Relaxed surfaces of Hf6Pd16Si7 (Fm-3m)

Miller indices refer to the conventional cell with roughly a = 12.1 Å. A slab's termination, or an adsorbate's site, needn't be the most stable one. Unless it was free, the lattice is the bulk crystal's, which may come from another functional.

A (110) slab (18 Hf, 48 Pd and 21 Si atoms), relaxed in r2SCAN with the first 29 atoms held:
87
Lattice="8.5655 0 0 0 12.1135 0 0 0 26.356" pbc="T T F"
Pd 4.283 4.084 11.783
Pd 4.283 8.03 11.783
Hf 1.733 0 12.023
Hf 6.833 0 12.023
Pd 0 4.652 12.278
Pd 0 7.462 12.278
Si 2.141 3.028 12.432
Si 6.424 3.028 12.432
Si 2.141 9.085 12.432
Si 6.424 9.085 12.432
Pd 4.283 1.405 12.586
Pd 4.283 10.708 12.586
Hf 2.55 6.057 12.841
Hf 6.015 6.057 12.841
Pd 0 1.973 13.081
Pd 0 10.14 13.081
Si 0 0 14.573
Si 4.283 0 14.573
Pd 2.296 1.405 14.573
Pd 6.27 1.405 14.573
Hf 4.283 3.606 14.573
Pd 1.492 4.084 14.573
Pd 7.073 4.084 14.573
Si 0 6.057 14.573
Pd 1.492 8.03 14.573
Pd 7.073 8.03 14.573
Hf 4.283 8.507 14.573
Pd 2.296 10.708 14.573
Pd 6.27 10.708 14.573
Pd 0 1.841 7.598
Pd 0 10.273 7.598
Pd 4.283 1.375 8.025
Hf 2.37 6.057 8.034
Hf 6.195 6.057 8.034
Pd 4.283 10.738 8.025
Si 2.12 3.015 8.138
Si 6.446 3.015 8.138
Si 2.12 9.098 8.138
Si 6.446 9.098 8.138
Pd 0 4.57 8.225
Pd 0 7.543 8.225
Hf 1.804 0 8.591
Hf 6.762 0 8.591
Pd 4.283 4.125 8.653
Pd 4.283 7.989 8.653
Si 4.283 0 10.237
Si 0 6.057 10.187
Pd 2.794 1.987 10.301
Pd 5.772 1.987 10.301
Hf 0 2.431 10.283
Pd 1.992 4.644 10.303
Pd 6.573 4.644 10.303
Si 4.283 6.057 10.29
Pd 1.992 7.47 10.303
Pd 6.573 7.47 10.303
Hf 0 9.682 10.283
Pd 2.794 10.127 10.301
Pd 5.772 10.127 10.301
Pd 0 1.99 16.125
Pd 0 10.124 16.125
Hf 2.551 6.057 16.305
Hf 6.015 6.057 16.305
Pd 4.283 1.404 16.547
Pd 4.283 10.71 16.547
Si 2.192 3.045 16.714
Si 6.374 3.045 16.714
Si 2.192 9.068 16.714
Si 6.374 9.068 16.714
Pd 0 4.69 16.844
Pd 0 7.423 16.844
Hf 1.784 0 17.07
Hf 6.782 0 17.07
Pd 4.283 4.066 17.415
Pd 4.283 8.047 17.415
Si 4.283 0 18.726
Hf 0 2.713 18.728
Hf 0 9.4 18.728
Pd 2.655 1.9 18.825
Pd 5.91 1.9 18.825
Pd 2.011 4.687 18.782
Pd 6.555 4.687 18.782
Si 4.283 6.057 18.814
Pd 2.011 7.427 18.782
Pd 6.555 7.427 18.782
Pd 2.655 10.214 18.825
Pd 5.91 10.214 18.825
Si 0 6.057 18.978

A (111) slab (12 Hf, 32 Pd and 14 Si atoms), relaxed in r2SCAN with the first 22 atoms held:
58
Lattice="8.5655 0 0 -4.2828 7.418 0 0 0 27.7166" pbc="T T F"
Si 4.283 0 11.808
Si -2.141 3.709 11.808
Si 2.141 3.709 11.808
Pd 4.283 2.473 12.871
Pd 0 3.222 12.947
Pd -1.492 5.807 12.947
Pd 1.492 5.807 12.947
Hf 1.733 1 13.223
Hf 6.833 1 13.223
Hf 4.283 5.417 13.223
Pd 4.283 0.178 14.494
Pd 2.296 3.62 14.494
Pd 6.27 3.62 14.494
Pd 0 0 15.226
Si 0 2.473 15.305
Si 4.283 2.473 15.305
Si -2.141 6.182 15.305
Si 2.141 6.182 15.305
Pd 0 4.945 15.384
Pd 2.296 1.325 16.116
Pd 6.27 1.325 16.116
Pd 4.283 4.767 16.116
Pd 0 2.563 7.722
Pd -2.063 6.136 7.722
Pd 2.063 6.136 7.722
Pd 4.283 2.473 8.17
Si 0 4.945 8.25
Si 2.15 1.242 8.332
Si 6.415 1.242 8.332
Si 4.283 4.935 8.332
Pd 0 0 8.452
Pd -2.02 3.779 9.121
Pd 2.02 3.779 9.121
Pd 0 7.277 9.121
Hf 0 2.014 10.4
Hf -2.538 6.411 10.4
Hf 2.538 6.411 10.4
Pd 2.791 1.611 10.684
Pd 5.775 1.611 10.684
Pd 4.283 4.196 10.684
Pd 0 4.945 10.705
Hf -1.775 3.921 17.369
Hf 1.775 3.921 17.369
Hf 0 6.995 17.369
Pd 0 1.724 17.657
Pd 4.283 2.473 17.75
Pd -2.79 6.556 17.657
Pd 2.79 6.556 17.657
Si 2.083 1.202 18.961
Si 6.483 1.202 18.961
Si 4.283 5.013 18.961
Pd 0 0 19.903
Pd 4.283 0.713 19.931
Pd 2.759 3.353 19.931
Pd 5.807 3.353 19.931
Hf 0 3.072 20.015
Hf -1.622 5.882 20.015
Hf 1.622 5.882 20.015

A (100) slab (12 Hf, 32 Pd and 14 Si atoms), relaxed in r2SCAN with the first 22 atoms held:
58
Lattice="8.5655 0 0 0 8.5655 0 0 0 26.5354" pbc="T T F"
Pd 4.283 2.296 11.934
Pd 2.296 4.283 11.934
Pd 6.27 4.283 11.934
Pd 4.283 6.27 11.934
Pd 2.79 0 12.502
Pd 5.775 0 12.502
Pd 0 2.79 12.502
Pd 0 5.775 12.502
Hf 0 0 12.979
Si 2.141 2.141 13.557
Si 6.424 2.141 13.557
Si 2.141 6.424 13.557
Si 6.424 6.424 13.557
Hf 4.283 4.283 14.135
Pd 4.283 1.492 14.612
Pd 1.492 4.283 14.612
Pd 7.073 4.283 14.612
Pd 4.283 7.073 14.612
Pd 1.987 0 15.18
Pd 6.578 0 15.18
Pd 0 1.987 15.18
Pd 0 6.578 15.18
Si 2.142 2.142 7.812
Si 6.424 2.142 7.812
Si 2.142 6.424 7.812
Si 6.424 6.424 7.812
Hf 0 0 8.243
Pd 2.786 0 8.487
Pd 5.779 0 8.487
Pd 0 2.786 8.487
Pd 0 5.779 8.487
Pd 4.283 2.274 9.08
Pd 2.274 4.283 9.08
Pd 6.292 4.283 9.08
Pd 4.283 6.292 9.08
Si 4.283 0 10.482
Si 0 4.283 10.482
Si 4.283 4.283 10.458
Hf 1.746 1.746 10.613
Hf 6.819 1.746 10.613
Hf 1.746 6.819 10.613
Hf 6.819 6.819 10.613
Si 4.283 0 16.611
Hf 2.52 2.52 16.579
Hf 6.046 2.52 16.579
Si 0 4.283 16.611
Hf 2.52 6.046 16.579
Hf 6.046 6.046 16.579
Si 0 0 16.717
Pd 2.112 0 17.935
Pd 6.454 0 17.935
Pd 0 2.112 17.935
Pd 0 6.454 17.935
Pd 4.283 1.663 18.508
Pd 1.663 4.283 18.508
Pd 6.902 4.283 18.508
Pd 4.283 6.902 18.508
Hf 4.283 4.283 18.662

A (331) slab (24 Hf, 64 Pd and 28 Si atoms), relaxed in r2SCAN with the first 47 atoms held:
116
Lattice="8.5655 0 0 4.2828 18.6681 0 0 0 26.5057" pbc="T T F"
Pd 4.283 11.861 11.146
Pd 2.296 2.35 11.346
Pd 6.27 2.35 11.346
Hf 6.833 13.358 11.372
Hf 10.298 13.358 11.372
Si 4.283 0.983 11.669
Si 8.566 0.983 11.669
Si 6.424 10.317 11.669
Si 10.707 10.317 11.669
Hf 2.55 7.275 11.965
Hf 6.015 7.275 11.965
Pd 6.578 18.283 11.991
Pd 10.553 18.283 11.991
Pd 8.566 8.772 12.191
Pd 4.283 9.438 12.542
Hf 8.566 16.14 12.496
Pd 5.775 15.676 12.605
Pd 11.356 15.676 12.605
Pd 8.566 3.245 12.668
Pd 8.566 6.037 12.836
Si 2.141 4.421 13.058
Si 6.424 4.421 13.058
Si 4.283 13.755 13.058
Pd 4.283 2.806 13.28
Pd 4.283 5.597 13.448
Pd 2.79 11.835 13.511
Pd 5.775 11.835 13.511
Hf 8.566 11.37 13.62
Pd 4.283 18.073 13.574
Pd 4.283 0.071 13.925
Pd 6.578 9.228 14.125
Pd 10.553 9.228 14.125
Hf 1.733 1.568 14.151
Hf 6.833 1.568 14.151
Si 4.283 7.86 14.448
Si 8.566 7.86 14.448
Si 6.424 17.194 14.448
Si 10.707 17.194 14.448
Hf 6.833 14.153 14.744
Hf 10.298 14.153 14.744
Pd 1.987 6.493 14.77
Pd 6.578 6.493 14.77
Pd 4.283 15.65 14.97
Hf 8.566 4.35 15.275
Pd 8.566 16.316 15.321
Pd 2.79 3.886 15.384
Pd 5.775 3.886 15.384
Si 8.566 18.594 7.737
Pd 6.913 16.802 7.999
Pd 10.218 16.801 7.999
Pd 4.282 4.411 8.138
Hf 4.283 16.02 8.247
Pd 8.563 5.265 8.468
Pd 6.278 14.114 8.655
Pd 10.852 14.113 8.655
Hf 2.649 6.48 8.848
Hf 5.913 6.482 8.848
Si 4.283 12.709 8.795
Si 2.174 3.415 8.932
Si 6.392 3.415 8.933
Si 8.566 12.722 8.955
Hf 1.845 0.398 9.309
Hf 6.721 0.398 9.309
Pd 4.284 1.861 9.264
Pd 6.314 11.45 9.296
Pd 10.818 11.449 9.296
Pd 8.566 2.546 9.597
Pd 7.035 8.761 9.79
Pd 10.095 8.76 9.79
Hf 4.283 9.301 9.751
Pd 8.566 15.017 9.824
Pd 8.565 17.803 10.144
Si 8.564 6.905 10.245
Si 6.477 16.18 10.301
Si 10.654 16.179 10.301
Pd 4.283 14.548 10.547
Pd 4.283 17.362 10.593
Pd 1.484 4.935 10.766
Pd 7.081 4.935 10.767
Pd 8.566 11.145 10.812
Hf 4.283 4.46 10.896
Pd 4.283 10.151 15.479
Pd 4.283 12.972 15.568
Si 6.486 11.332 15.811
Si 10.644 11.331 15.811
Si 4.283 1.984 15.863
Pd 8.566 9.632 16.12
Pd 2.795 0.049 16.241
Pd 5.771 0.048 16.241
Pd 8.565 12.468 16.31
Hf 4.282 18.298 16.371
Pd 4.283 6.324 16.492
Pd 8.565 6.811 16.782
Hf 2.434 8.412 16.762
Hf 6.132 8.411 16.761
Pd 6.294 16.121 16.937
Pd 10.837 16.12 16.938
Si 2.099 5.41 17.231
Si 6.467 5.409 17.231
Si 8.566 14.766 17.226
Pd 10.861 13.405 17.449
Si 4.283 14.828 17.367
Hf 1.852 2.381 17.483
Hf 6.714 2.381 17.483
Pd 6.269 13.406 17.451
Pd 4.283 3.792 17.728
Hf 4.282 11.427 17.817
Pd 8.566 4.308 18.081
Pd 6.848 10.654 18.087
Pd 10.282 10.653 18.088
Pd 8.565 16.989 18.295
Pd 4.283 1.111 18.362
Si 6.463 18.223 18.522
Si 10.668 18.221 18.522
Pd 4.283 16.996 18.664
Pd 8.566 1.048 18.869

A (311) slab (18 Hf, 48 Pd and 21 Si atoms), relaxed in r2SCAN with the first 34 atoms held:
87
Lattice="8.5655 0 0 -4.2828 14.2043 0 0 0 27.1469" pbc="T T F"
Pd 4.283 2.676 11.455
Si 4.283 0 11.747
Si -2.141 7.102 11.747
Si 2.141 7.102 11.747
Pd 0 11.529 12.04
Pd 2.296 4.473 12.302
Pd 6.27 4.473 12.302
Pd 4.283 10.839 12.342
Pd 0 6.065 12.425
Hf 1.733 1.567 12.486
Hf 6.833 1.567 12.486
Pd 4.283 6.271 13.15
Hf 0 8.793 13.183
Pd -1.492 13.363 13.532
Pd 1.492 13.363 13.532
Si 0 3.874 13.573
Si 4.283 3.874 13.573
Pd 2.79 8.589 13.615
Pd 5.775 8.589 13.615
Si -2.141 10.976 13.573
Si 2.141 10.976 13.573
Pd 4.283 1.477 13.997
Hf 4.283 13.159 13.964
Pd 0 1.683 14.722
Hf -1.733 6.181 14.661
Hf 1.733 6.181 14.661
Pd 2.296 3.275 14.845
Pd 6.27 3.275 14.845
Pd 0 11.113 14.805
Pd 4.283 10.423 15.107
Si 2.141 0.646 15.4
Si 6.424 0.646 15.4
Si 4.283 7.748 15.4
Pd 4.283 5.072 15.692
Pd 4.293 9.532 7.627
Pd 0.018 8.979 7.829
Si 0.018 6.624 8.236
Si 2.225 13.54 8.39
Pd -2.058 10.928 8.721
Pd 2.124 11.048 8.713
Pd 4.432 12.702 8.826
Hf 2.439 8.144 8.965
Hf -2.414 8.16 8.973
Pd 0.092 12.828 9.555
Hf -0.028 1.04 9.763
Pd -1.536 5.599 9.779
Pd 1.549 5.577 9.79
Si 0.033 10.387 9.788
Pd 2.661 0.825 9.92
Pd 5.773 0.968 9.917
Si 4.297 10.408 9.867
Si 2.183 3.216 10.041
Si 6.379 3.273 10.032
Hf 4.283 5.381 10.48
Pd 0.018 7.926 10.453
Pd 4.291 8.17 11.033
Hf -2.497 12.612 11.026
Pd -0.001 3.44 11.082
Hf 2.557 12.62 11.074
Pd 1.958 9.748 11.212
Pd -1.926 9.718 11.256
Pd -2.339 12.217 15.93
Pd 2.375 12.251 15.89
Pd -0.006 4.282 16.09
Hf -1.722 9.328 16.07
Hf 1.777 9.33 16.115
Pd 0.01 13.774 16.102
Hf 4.28 2.387 16.677
Pd 4.305 14.085 16.787
Si 6.369 4.438 17.143
Si 2.184 4.503 17.116
Pd 5.771 6.774 17.224
Pd 2.66 6.919 17.228
Si 0.011 11.545 17.285
Si 4.32 11.559 17.331
Pd 1.638 2.102 17.358
Pd 6.943 2.074 17.356
Hf -0.027 6.677 17.378
Pd 4.365 9.127 17.591
Hf -1.859 13.81 18.154
Hf 1.886 13.795 18.156
Pd 0.165 9.212 18.319
Pd -2.133 10.871 18.401
Pd 2.201 11.007 18.404
Si -2.05 8.394 18.754
Pd 4.293 12.856 19.271
Pd 0.003 12.458 19.522

A (210) slab (24 Hf, 64 Pd and 28 Si atoms), relaxed in r2SCAN with the first 44 atoms held:
116
Lattice="12.1135 0 0 -6.0567 13.5433 0 0 0 26.6556" pbc="T T F"
Pd -1.973 9.952 11.152
Pd 1.973 9.952 11.152
Hf 0 11.93 11.608
Pd -1.405 3.532 11.719
Pd 1.405 3.532 11.719
Pd 4.652 10.206 11.914
Pd 7.462 10.206 11.914
Pd 4.084 2.77 11.973
Pd 8.03 2.77 11.973
Hf 6.057 7.609 12.187
Si 0 1.354 12.445
Si 6.057 1.354 12.445
Si -3.028 8.126 12.445
Si 3.028 8.126 12.445
Hf 0 8.643 12.704
Pd -1.973 13.482 12.917
Pd 1.973 13.482 12.917
Pd -1.405 6.046 12.976
Pd 1.405 6.046 12.976
Pd -4.652 12.72 13.171
Pd 4.652 12.72 13.171
Hf 6.057 4.321 13.283
Pd 4.084 6.3 13.738
Pd 8.03 6.3 13.738
Si 3.028 4.063 13.8
Si 9.085 4.063 13.8
Hf -2.45 10.835 13.8
Hf 2.45 10.835 13.8
Si 6.057 10.835 13.8
Pd 1.973 1.826 13.861
Pd 10.14 1.826 13.861
Hf 0 3.804 14.317
Pd 4.652 8.949 14.428
Pd 7.462 8.949 14.428
Pd 4.652 2.08 14.623
Pd 7.462 2.08 14.623
Pd -1.973 8.187 14.682
Pd 1.973 8.187 14.682
Hf 0 13.026 14.896
Si 3.028 0 15.154
Si 9.085 0 15.154
Si 0 6.772 15.154
Si 6.057 6.772 15.154
Hf 0 0.517 15.413
Pd 1.656 2.304 7.598
Pd 10.457 2.304 7.598
Pd 4.583 1.874 7.888
Pd 7.531 1.874 7.888
Si 0 13.517 8.289
Pd 4.389 4.559 8.41
Pd 7.724 4.559 8.41
Hf 2.641 0.031 8.562
Hf 9.473 0.031 8.562
Si 3.138 6.616 8.637
Si 8.975 6.616 8.637
Pd -1.364 11.645 9.092
Pd 1.364 11.645 9.092
Pd -1.629 4.763 9.215
Pd 1.629 4.763 9.215
Hf 6.057 6.529 9.15
Pd -4.152 11.044 9.252
Pd 4.152 11.044 9.252
Hf 0 2.264 9.633
Si 3.025 2.769 9.639
Si 9.089 2.769 9.639
Si 0 9.487 9.807
Si 6.057 9.533 9.778
Hf 6.057 3.151 10.043
Pd 4.078 8.16 10.142
Pd 8.035 8.16 10.142
Pd 4.692 0.585 10.33
Pd 7.421 0.585 10.33
Pd -1.404 7.351 10.361
Pd 1.404 7.351 10.361
Hf 6.057 12.401 10.682
Si 0 5.43 10.929
Pd 2.006 0.881 11.01
Pd 10.108 0.881 11.01
Si -3.013 12.135 11.116
Si 3.013 12.135 11.116
Hf 3.613 5.392 11.175
Hf 8.5 5.392 11.175
Pd -2.002 5.347 15.612
Pd 2.002 5.347 15.612
Pd -4.619 11.446 15.722
Pd 4.619 11.446 15.722
Pd 4.674 4.601 15.797
Pd 7.44 4.601 15.797
Hf 0 9.683 16.074
Hf 2.465 2.709 16.501
Hf 9.649 2.709 16.501
Si -3.012 9.457 16.46
Si 3.012 9.457 16.46
Pd -1.986 11.631 16.532
Pd 1.986 11.631 16.532
Si 6.057 2.703 16.712
Pd 4.149 7.292 16.717
Pd 7.965 7.292 16.717
Hf 6.057 9.371 16.824
Pd 4.648 0.75 17.074
Pd 7.465 0.75 17.074
Pd -1.386 7.458 17.303
Pd 1.386 7.458 17.303
Pd 1.988 0.092 17.416
Pd 10.125 0.092 17.416
Hf 0 4.975 17.506
Si 0 12.285 17.644
Si 6.057 12.168 17.723
Si 2.995 5.445 17.868
Si 9.118 5.445 17.868
Hf 6.057 5.631 17.86
Hf 0 1.571 18.351
Pd 4.412 3.506 18.377
Pd 7.701 3.506 18.377
Pd 1.68 3.554 18.994
Pd 10.433 3.554 18.994
